Relaxed point defects in CuIn3As2Se2 (P-4m2)

Each is one defect in a periodic cell, named by the atoms that it adds and removes. Nearby atoms may have rearranged, and its site needn't be the most stable one. Unless it was free, the lattice is the bulk crystal's, which may come from another functional.

One interstitial H atom (As16Cu8HIn24Se16, charge +1), loosely relaxed in HSE06:
65
Lattice="-8.4482 -8.4482 0 8.4482 -8.4482 0 0 -8.4482 11.7306" pbc="T T T"
Cu -0.004 -16.875 0.013
Cu -0.004 -12.677 0.008
Cu -4.23 -8.452 0.01
Cu 4.228 -8.452 0.009
Cu -0.004 -8.555 0.106
Cu -0.008 -3.733 0.42
Se -2.118 -12.678 1.238
Se 2.106 -12.676 1.236
Se -6.344 -8.451 1.242
Se 6.333 -8.449 1.245
Se -2.132 -8.45 1.261
Se 2.122 -8.45 1.258
Se -2.161 -4.232 1.271
Se 2.149 -4.229 1.27
In -2.111 -14.785 2.784
In 2.116 -14.785 2.781
In -2.102 -10.577 2.788
In 2.109 -10.575 2.787
In -6.323 -10.539 2.811
In 6.327 -10.539 2.81
In -2.106 -6.356 2.825
In 2.109 -6.354 2.821
As 0.002 -19.013 4.32
As -4.214 -14.787 4.322
As 0.003 -14.789 4.307
As 4.217 -14.786 4.323
As -4.207 -10.569 4.315
As 0.004 -10.568 4.32
As 4.214 -10.566 4.317
As 0.004 -6.339 4.34
In 0.001 -16.892 5.846
In 0 -12.687 5.846
In -4.209 -8.459 5.846
In 4.209 -8.458 5.848
In -0.001 -21.118 5.871
In -4.235 -12.674 5.854
In 4.232 -12.673 5.857
In 0.001 -8.462 5.865
As -2.119 -16.929 7.377
As 2.123 -16.931 7.377
As -6.334 -12.676 7.403
As 6.335 -12.676 7.403
As -2.112 -12.645 7.387
As 2.111 -12.646 7.391
As -2.11 -8.446 7.399
As 2.113 -8.447 7.402
In -2.264 -14.786 8.825
In 2.281 -14.79 8.823
In -2.108 -19.023 8.942
In 2.123 -19.023 8.942
In -6.352 -14.786 8.935
In 6.368 -14.786 8.935
In -2.135 -10.545 8.937
In 2.148 -10.545 8.939
Se 0.009 -15.075 10.291
Se 0.009 -23.227 10.496
Se -4.208 -19.001 10.494
Se 0.009 -19.027 10.483
Se 4.226 -19.001 10.494
Se -4.239 -14.791 10.496
Se 4.257 -14.791 10.496
Se 0.007 -10.506 10.451
H 0.022 -13.803 11.055
Cu -4.206 -21.113 11.704
Cu 4.202 -21.113 11.703

One interstitial H atom (As16Cu8HIn24Se16, atomic moments summing to 0.7 μB), relaxed in HSE06:
65
Lattice="-8.4482 -8.4482 0 8.4482 -8.4482 0 0 -8.4482 11.7306" pbc="T T T"
Cu 0.005 -16.874 0.013
Cu 0.004 -12.679 0.013
Cu -4.215 -8.454 0.011
Cu 4.242 -8.453 0.01
Cu 0.008 -8.564 0.113
Cu 0.001 -3.736 0.417
Se -2.109 -12.679 1.242
Se 2.121 -12.678 1.225
Se 2.137 -8.451 1.247
Se 6.343 -8.45 1.247
Se -6.329 -8.449 1.228
Se -2.12 -8.45 1.265
Se -2.151 -4.231 1.272
Se 2.158 -4.236 1.25
In -2.113 -14.787 2.793
In 2.112 -14.786 2.765
In -2.103 -10.579 2.798
In 2.102 -10.578 2.771
In -6.33 -10.541 2.786
In 6.328 -10.539 2.82
In -2.107 -6.355 2.833
In 2.106 -6.356 2.803
As 0.011 -19.015 4.321
As -4.223 -14.788 4.323
As 0.01 -14.786 4.307
As 4.208 -14.786 4.321
As -4.221 -10.568 4.311
As 0.01 -10.565 4.322
As 4.204 -10.569 4.316
As 0.01 -6.338 4.34
In 0.001 -16.891 5.842
In 0 -12.684 5.846
In -4.208 -8.459 5.845
In 0.001 -21.118 5.87
In -4.232 -12.672 5.855
In 4.238 -12.673 5.858
In 0.002 -8.46 5.865
In 4.219 -8.459 5.85
As -2.11 -16.925 7.384
As 2.122 -16.927 7.38
As -6.334 -12.675 7.407
As 6.34 -12.675 7.406
As -2.11 -12.644 7.39
As 2.115 -12.646 7.392
As -2.109 -8.442 7.399
As 2.117 -8.445 7.403
In -2.285 -14.783 8.832
In 2.275 -14.788 8.832
In -2.119 -19.021 8.941
In 2.114 -19.021 8.944
In -6.362 -14.785 8.94
In 6.352 -14.784 8.934
In -2.149 -10.542 8.932
In 2.14 -10.543 8.941
Se -0.002 -15.086 10.287
Se -0.006 -10.506 10.448
Se -0.006 -23.228 10.493
Se -4.218 -19.001 10.499
Se -0.002 -19.028 10.48
Se 4.217 -19 10.498
Se -4.257 -14.791 10.51
Se 4.249 -14.79 10.507
H 0.017 -13.807 11.079
Cu -4.193 -21.111 11.701
Cu -4.234 -12.662 11.698

One interstitial H atom (As16Cu8HIn24Se16, charge -1), relaxed in HSE06:
65
Lattice="-8.4482 -8.4482 0 8.4482 -8.4482 0 0 -8.4482 11.7306" pbc="T T T"
Cu 4.207 -12.686 0.023
Cu -0.002 -8.453 0.019
Cu 4.2 -4.219 0.027
Se -2.104 -12.694 1.215
Se -6.337 -8.448 1.215
Se -2.103 -4.214 1.215
Se 2.095 -12.698 1.26
Se -2.118 -8.453 1.26
Se 6.336 -8.453 1.253
Se 2.114 -8.448 1.255
Se 2.095 -4.19 1.269
In -2.101 -14.781 2.799
In -2.039 -10.598 2.778
In 2.13 -10.578 2.789
In 6.345 -10.575 2.797
In -2.041 -6.31 2.781
In 2.131 -6.315 2.786
In 2.148 -14.847 2.851
In -6.3 -10.481 2.87
As -0.009 -19.044 4.334
As -4.213 -14.805 4.329
As -0.002 -14.761 4.331
As 4.308 -14.668 4.288
As -4.133 -10.688 4.291
As 0.038 -10.545 4.345
As 4.235 -10.55 4.33
As 0.039 -6.362 4.343
H 2.209 -16.919 4.412
In 3.787 -16.902 5.526
In 0.073 -16.902 5.832
In -4.183 -12.722 5.9
In -0.001 -12.664 5.874
In 4.263 -12.636 5.899
In -0.116 -8.453 5.923
In 4.209 -8.453 5.88
In -0.002 -4.246 5.875
As -2.366 -8.45 7.247
As -2.092 -16.898 7.377
As -6.323 -12.67 7.411
As -2.085 -12.671 7.446
As 2.124 -12.679 7.412
As 6.36 -12.681 7.446
As 2.07 -8.451 7.386
As 2.077 -16.898 7.51
In -2.099 -18.989 8.936
In 6.322 -14.878 8.875
In -6.333 -14.795 8.929
In -2.096 -14.808 8.939
In 2.115 -10.553 8.93
In -2.124 -10.472 8.873
In 2.125 -19.023 8.983
In 2.124 -14.773 8.984
Se -0.012 -23.252 10.448
Se -0.012 -10.544 10.449
Se -4.217 -19.013 10.479
Se -0.002 -19.019 10.508
Se 4.256 -19.023 10.496
Se -4.216 -14.786 10.479
Se 0 -14.779 10.512
Se 4.254 -14.775 10.498
Cu 0.014 -21.152 11.71
Cu -4.22 -16.9 11.719
Cu 4.225 -16.899 11.723
Cu 0.019 -12.644 11.714
Cu -0.003 -8.45 11.721
